Relaxed crystal structures

Al2CO (Pmc21), relaxed in r2SCAN+rVV10:
{"group": "Pmc2_1", "cell": {"a": 3.275, "b": 5.346, "c": 5.041}, "sites": [["Al", "2a", 0, 0.3446, 0.0013], ["Al", "2b", 0.5, 0.8317, 0], ["C", "2a", 0, 0.3107, 0.3829], ["O", "2b", 0.5, 0.8301, 0.3809]]}

ScAlCO (R-3m), relaxed in r2SCAN+rVV10:
{"group": "R-3m", "cell": {"a": 3.213, "c": 31.478}, "sites": [["Sc", "6c", 0, 0, 0.3737], ["Al", "6c", 0, 0, 0.1981], ["O", "6c", 0, 0, 0.2519], ["C", "3a", 0, 0, 0], ["C", "3b", 0, 0, 0.5]]}

ThAlCN (P63mc), relaxed in r2SCAN+rVV10:
{"group": "P6_3mc", "cell": {"a": 3.687, "c": 10.437}, "sites": [["C", "2b", "1/3", "2/3", 0], ["Th", "2b", "1/3", "2/3", 0.6628], ["N", "2a", 0, 0, 0.2523], ["Al", "2a", 0, 0, 0.4286]]}

ThAlCN (P4/nmm), relaxed in r2SCAN+rVV10:
{"group": "P4/nmm", "origin": 2, "cell": {"a": 3.839, "c": 8.206}, "sites": [["Th", "2c", 0.25, 0.25, 0.1507], ["N", "2a", 0.75, 0.25, 0], ["Al", "2b", 0.75, 0.25, 0.5], ["C", "2c", 0.25, 0.25, 0.6006]]}

ThAlSiN (P4/nmm), relaxed in r2SCAN+rVV10:
{"group": "P4/nmm", "origin": 2, "cell": {"a": 4.072, "c": 9.063}, "sites": [["Th", "2c", 0.25, 0.25, 0.1269], ["N", "2a", 0.75, 0.25, 0], ["Al", "2b", 0.75, 0.25, 0.5], ["Si", "2c", 0.25, 0.25, 0.6675]]}
